Relaxed surfaces of CsN18Y18 (P4/mmm)

Miller indices refer to the conventional cell with roughly a = 4.9 Å, c = 25.7 Å. A slab's termination, or an adsorbate's site, needn't be the most stable one. Unless it was free, the lattice is the bulk crystal's, which may come from another functional.

A (001) slab (2 Cs, 36 N and 36 Y atoms), relaxed in r2SCAN+rVV10:
74
Lattice="6.8741 0 0 0 6.8741 0 0 0 42.8695" pbc="T T F"
Cs 0 0 8.374
N 0 0 11.615
N 3.437 0 11.741
Y 1.731 1.731 11.723
Y 5.143 1.731 11.723
N 0 3.437 11.741
Y 1.731 5.143 11.723
Y 5.143 5.143 11.723
N 3.437 3.437 11.759
Y 0 0 14.106
Y 3.437 0 14.109
N 1.714 1.714 14.058
N 5.16 1.714 14.058
Y 0 3.437 14.109
Y 3.437 3.437 14.118
N 1.714 5.16 14.058
N 5.16 5.16 14.058
N 0 0 16.52
N 3.437 0 16.537
N 0 3.437 16.537
N 3.437 3.437 16.535
Y 1.718 1.718 16.558
Y 5.156 1.718 16.558
Y 1.718 5.156 16.558
Y 5.156 5.156 16.558
Y 0 0 18.997
Y 3.437 0 18.996
N 1.718 1.718 18.979
N 5.156 1.718 18.979
Y 0 3.437 18.996
Y 3.437 3.437 18.997
N 1.718 5.156 18.979
N 5.156 5.156 18.979
N 0 0 21.434
N 3.437 0 21.435
Y 1.719 1.719 21.435
Y 5.156 1.719 21.435
N 0 3.437 21.435
N 3.437 3.437 21.436
Y 1.719 5.156 21.435
Y 5.156 5.156 21.435
Y 0 0 23.873
Y 3.437 0 23.874
N 1.719 1.719 23.89
N 5.155 1.719 23.89
Y 0 3.437 23.874
Y 3.437 3.437 23.872
N 1.719 5.155 23.89
N 5.155 5.155 23.89
N 0 0 26.334
N 3.437 0 26.333
Y 1.719 1.719 26.312
Y 5.155 1.719 26.312
N 0 3.437 26.333
N 3.437 3.437 26.35
Y 1.719 5.155 26.312
Y 5.155 5.155 26.312
Y 0 0 28.751
Y 3.437 0 28.761
N 1.723 1.723 28.811
N 5.151 1.723 28.811
Y 0 3.437 28.761
Y 3.437 3.437 28.764
N 1.723 5.151 28.811
N 5.151 5.151 28.811
N 0 0 31.111
N 3.437 0 31.128
Y 1.706 1.706 31.146
Y 5.168 1.706 31.146
N 0 3.437 31.128
Y 1.706 5.168 31.146
Y 5.168 5.168 31.146
N 3.437 3.437 31.254
Cs 3.437 3.437 34.496

A (100) slab (3 Cs, 54 N and 54 Y atoms), relaxed in r2SCAN+rVV10 with the first 37 atoms held:
111
Lattice="4.8607 0 0 0 26.4895 0 0 0 28.5318" pbc="T T F"
N 0 0 13.051
Y 2.43 0 13.051
Y 0 2.438 13.051
N 2.43 2.455 13.051
N 0 4.911 13.051
Y 2.43 4.878 13.051
Y 0 7.326 13.051
N 2.43 7.376 13.051
Y 2.43 9.712 13.051
N 0 9.763 13.051
Cs 0 13.245 13.051
N 0 16.727 13.051
Y 2.43 16.778 13.051
N 2.43 19.114 13.051
Y 0 19.164 13.051
N 0 21.579 13.051
Y 2.43 21.611 13.051
N 2.43 24.034 13.051
Y 0 24.052 13.051
Y 0 0 15.481
N 2.43 0 15.481
Y 2.43 2.439 15.481
N 0 2.455 15.481
Y 0 4.878 15.481
N 2.43 4.896 15.481
Y 2.43 7.326 15.481
N 0 7.376 15.481
Y 0 9.712 15.481
N 2.43 9.682 15.481
Y 0 16.778 15.481
N 2.43 16.807 15.481
N 0 19.114 15.481
Y 2.43 19.163 15.481
Y 0 21.611 15.481
N 2.43 21.594 15.481
N 0 24.034 15.481
Y 2.43 24.05 15.481
Cs 0 13.245 7.733
Y 2.43 0 8.219
Y 0 2.428 8.22
Y 2.43 4.847 8.224
Y 0 7.284 8.22
Y 0 19.205 8.22
Y 2.43 21.643 8.224
Y 0 24.062 8.22
N 0 0 8.262
N 2.43 2.44 8.261
N 0 4.86 8.269
N 2.43 7.321 8.271
N 0 9.608 8.342
Y 2.43 9.593 8.317
N 0 16.882 8.342
Y 2.43 16.897 8.317
N 2.43 19.169 8.271
N 0 21.629 8.269
N 2.43 24.049 8.261
Y 0 0 10.61
N 2.43 0 10.583
N 0 2.439 10.588
Y 2.43 2.429 10.612
Y 0 4.862 10.611
N 2.43 4.871 10.584
N 0 7.324 10.612
Y 2.43 7.278 10.637
N 2.43 9.644 10.598
Y 0 9.695 10.619
Y 0 16.794 10.619
N 2.43 16.846 10.598
N 0 19.165 10.612
Y 2.43 19.212 10.637
Y 0 21.627 10.611
N 2.43 21.619 10.584
N 0 24.05 10.588
Y 2.43 24.061 10.612
N 0 0 17.947
Y 2.43 0 17.92
Y 0 2.425 17.917
N 2.43 2.437 17.942
N 0 4.877 17.946
Y 2.43 4.856 17.917
Y 0 7.274 17.894
N 2.43 7.317 17.922
Y 2.43 9.683 17.914
Y 2.43 16.806 17.914
Y 0 19.216 17.894
N 2.43 19.173 17.922
N 0 21.612 17.946
Y 2.43 21.634 17.917
Y 0 24.064 17.917
N 2.43 24.052 17.942
N 0 9.704 17.959
N 0 16.785 17.959
Cs 0 13.245 18.302
N 2.43 9.545 20.19
Y 0 9.557 20.247
Y 0 16.932 20.247
N 2.43 16.944 20.19
Y 0 0 20.312
N 2.43 0 20.268
N 0 2.436 20.267
Y 2.43 2.423 20.311
Y 0 4.835 20.306
N 2.43 4.842 20.263
N 0 7.303 20.257
Y 2.43 7.26 20.309
N 0 19.187 20.257
Y 2.43 19.229 20.309
N 2.43 21.648 20.263
Y 0 21.654 20.306
N 0 24.054 20.267
Y 2.43 24.067 20.311

A (101) slab (5 Cs, 90 N and 90 Y atoms), relaxed in r2SCAN+rVV10 with the first 53 atoms held:
185
Lattice="4.8607 0 0 0 26.9318 0 0 0 41.409" pbc="T T F"
Y 0 26.698 17.554
N 2.43 26.715 17.557
Y 0 14.309 17.752
N 2.43 14.338 17.757
N 0 2.198 18
Y 2.43 2.166 17.995
N 0 16.606 18.173
Y 2.43 16.656 18.182
Y 0 4.574 18.436
N 2.43 4.623 18.445
N 2.43 19.046 18.621
Y 0 19.063 18.624
Y 2.43 6.92 18.867
N 0 6.971 18.876
N 0 21.446 19.061
Y 2.43 21.462 19.064
Cs 0 10.395 19.505
Y 0 23.861 19.505
N 2.43 23.861 19.505
N 0 26.276 19.948
Y 2.43 26.26 19.945
N 0 13.82 20.133
Y 2.43 13.87 20.142
Y 0 1.728 20.385
N 2.43 1.745 20.388
Y 0 16.217 20.573
N 2.43 16.168 20.564
Y 2.43 4.135 20.827
N 0 4.184 20.836
N 0 18.593 21.009
Y 2.43 18.625 21.015
Y 0 6.482 21.257
N 2.43 6.453 21.252
Y 0 21.025 21.455
N 2.43 21.007 21.452
N 0 23.423 21.895
Y 2.43 23.423 21.895
Y 0 25.82 22.335
N 2.43 25.838 22.338
Y 0 13.432 22.533
N 2.43 13.461 22.538
N 0 1.321 22.781
Y 2.43 1.289 22.776
N 0 15.729 22.954
Y 2.43 15.778 22.963
Y 0 3.696 23.217
N 2.43 3.746 23.226
Y 0 18.186 23.405
N 2.43 18.169 23.402
Y 2.43 6.043 23.648
N 0 6.093 23.657
N 0 20.569 23.842
Y 2.43 20.585 23.845
Y 0 16.233 8.31
N 2.43 16.223 8.371
N 0 18.442 8.709
Y 2.43 18.498 8.668
Y 0 20.877 9.105
N 2.43 20.857 9.145
Cs 0 12.416 9.525
Y 2.43 23.246 9.532
N 0 23.223 9.572
Y 0 25.626 9.967
N 2.43 25.614 10.009
Y 2.43 1.073 10.407
N 0 1.074 10.451
N 0 15.652 10.53
Y 2.43 15.694 10.591
Y 0 3.443 10.85
N 2.43 3.435 10.895
N 2.43 18.009 11.003
Y 0 18.053 11.046
Y 2.43 5.825 11.285
N 0 5.854 11.347
N 0 20.409 11.417
Y 2.43 20.429 11.457
N 2.43 8.036 11.831
Y 0 8.083 11.779
Y 0 22.812 11.89
N 2.43 22.804 11.857
N 0 25.196 12.291
Y 2.43 25.191 12.323
N 2.43 0.654 12.737
Y 0 0.638 12.762
Y 0 15.222 12.977
N 2.43 15.259 12.997
Y 2.43 3.021 13.205
N 0 3.05 13.179
N 0 17.518 13.394
Y 2.43 17.571 13.414
N 2.43 5.438 13.648
Y 0 5.388 13.665
N 2.43 19.957 13.847
Y 0 19.976 13.862
N 0 7.804 14.057
Y 2.43 7.751 14.086
N 0 22.344 14.279
Y 2.43 22.36 14.29
Cs 0 11.282 14.495
Y 0 24.746 14.727
N 2.43 24.748 14.721
N 0 0.221 15.163
Y 2.43 0.203 15.165
N 0 14.72 15.334
Y 2.43 14.768 15.358
Y 0 2.585 15.612
N 2.43 2.604 15.609
Y 0 17.111 15.8
N 2.43 17.064 15.784
Y 2.43 4.994 16.05
N 0 5.048 16.055
N 0 19.485 16.221
Y 2.43 19.516 16.242
Y 0 7.345 16.48
N 2.43 7.303 16.486
Y 0 21.913 16.683
N 2.43 21.897 16.667
N 0 24.306 17.105
Y 2.43 24.305 17.12
Y 0 22.981 24.282
N 2.43 22.976 24.294
Cs 0 9.457 24.496
N 0 25.385 24.731
Y 2.43 25.376 24.719
N 0 12.966 24.905
Y 2.43 13.011 24.911
Y 0 0.842 25.161
N 2.43 0.852 25.173
N 2.43 15.303 25.342
Y 0 15.359 25.349
Y 2.43 3.248 25.604
N 0 3.289 25.612
N 0 17.728 25.789
Y 2.43 17.769 25.788
N 2.43 5.564 26.033
Y 0 5.592 26.053
N 2.43 20.127 26.238
Y 0 20.152 26.237
N 0 22.532 26.679
Y 2.43 22.541 26.675
Y 0 24.929 27.113
N 2.43 24.938 27.121
Y 0 12.587 27.302
N 2.43 12.623 27.335
N 0 0.402 27.55
Y 2.43 0.384 27.541
Y 2.43 14.964 27.728
N 0 14.901 27.755
Y 0 2.791 27.99
N 2.43 2.835 27.997
Y 0 17.327 28.196
N 2.43 17.307 28.224
N 0 5.14 28.413
Y 2.43 5.152 28.424
Y 2.43 19.713 28.64
N 0 19.692 28.664
Y 0 22.096 29.08
N 2.43 22.085 29.11
N 0 24.477 29.541
Y 2.43 24.478 29.514
N 0 12.212 29.565
Y 2.43 12.267 29.582
Cs 0 8.944 29.867
Y 0 26.865 29.947
N 2.43 14.474 30.048
N 2.43 26.867 29.979
Y 0 14.51 30.108
N 0 2.341 30.385
Y 2.43 2.309 30.353
N 0 16.881 30.5
Y 2.43 16.904 30.549
N 2.43 4.645 30.824
Y 0 4.667 30.809
N 2.43 19.26 30.949
Y 0 19.279 30.995
N 0 21.654 31.389
Y 2.43 21.663 31.435
N 2.43 24.051 31.827
Y 0 24.047 31.87
N 0 26.418 32.249
Y 2.43 26.422 32.297
Y 0 1.873 32.736
N 2.43 1.914 32.685
N 0 4.127 33.011
Y 2.43 4.163 33.06

A (102) slab (3 Cs, 54 N and 54 Y atoms), relaxed in r2SCAN+rVV10 with the first 74 atoms held:
111
Lattice="4.8607 0 0 0 28.217 0 0 0 34.4974" pbc="T T F"
Y 0 13.239 12.753
N 2.43 13.266 12.763
Y 0 20.905 12.978
N 2.43 20.888 12.972
Y 0 0.393 13.217
N 2.43 0.409 13.223
N 0 15.431 13.558
Y 2.43 15.478 13.575
Cs 0 9.085 13.817
N 0 23.193 13.817
Y 2.43 23.193 13.817
N 0 2.738 14.077
Y 2.43 2.691 14.06
Y 0 17.776 14.418
N 2.43 17.76 14.412
Y 0 25.482 14.657
N 2.43 25.498 14.663
Y 0 4.93 14.882
N 2.43 4.903 14.872
N 0 12.353 15.017
Y 2.43 12.401 15.035
N 0 20.051 15.253
Y 2.43 20.066 15.259
N 0 27.803 15.509
Y 2.43 27.773 15.498
N 2.43 14.594 15.839
Y 0 14.641 15.857
Y 0 22.356 16.099
N 2.43 22.356 16.099
Y 0 1.853 16.341
N 2.43 1.9 16.359
N 0 16.908 16.689
Y 2.43 16.939 16.7
Y 2.43 24.646 16.939
N 0 24.661 16.945
N 0 4.141 17.181
Y 2.43 4.093 17.163
Y 0 11.564 17.316
N 2.43 11.591 17.326
Y 0 19.23 17.541
N 2.43 19.213 17.535
Y 0 26.935 17.78
N 2.43 26.952 17.786
N 0 13.757 18.121
Y 2.43 13.804 18.138
Cs 0 7.41 18.381
N 0 21.518 18.381
Y 2.43 21.518 18.381
Y 2.43 1.016 18.623
N 0 1.063 18.64
Y 0 16.102 18.982
N 2.43 16.085 18.976
Y 0 23.807 19.22
N 2.43 23.824 19.227
N 2.43 3.228 19.435
Y 0 3.256 19.445
N 0 10.679 19.58
Y 2.43 10.727 19.598
N 0 18.376 19.816
Y 2.43 18.391 19.822
N 0 26.128 20.072
Y 2.43 26.098 20.061
N 2.43 12.919 20.403
Y 0 12.967 20.42
Y 0 20.681 20.662
N 2.43 20.681 20.662
Y 0 0.179 20.905
N 2.43 0.226 20.922
N 0 15.234 21.252
Y 2.43 15.264 21.263
N 0 22.986 21.508
Y 2.43 22.971 21.503
Y 2.43 2.419 21.727
N 0 2.467 21.744
Y 0 15.035 8.328
N 2.43 15.027 8.386
Cs 0 10.972 9.036
N 0 17.152 9.099
Y 2.43 17.21 9.067
Y 0 19.481 9.905
N 2.43 19.468 9.944
N 0 14.087 10.419
Y 2.43 14.113 10.477
Y 2.43 21.743 10.742
N 0 21.727 10.779
N 2.43 16.327 11.283
Y 0 16.36 11.329
Y 0 24.023 11.584
N 2.43 24.016 11.623
N 0 18.622 12.101
Y 2.43 18.632 12.145
Y 2.43 26.315 12.414
N 0 26.314 12.463
N 2.43 17.548 22.013
Y 0 17.564 22.07
Y 0 25.253 22.343
N 2.43 25.237 22.367
N 0 19.843 22.847
Y 2.43 19.858 22.9
N 0 27.545 23.176
Y 2.43 27.527 23.152
Y 0 22.141 23.742
N 2.43 22.131 23.694
N 2.43 1.503 24.011
Y 0 1.583 24.004
N 0 24.393 24.524
Y 2.43 24.411 24.578
Y 0 26.688 25.415
N 2.43 26.715 25.371
N 0 0.631 26.072
Y 2.43 0.663 26.125
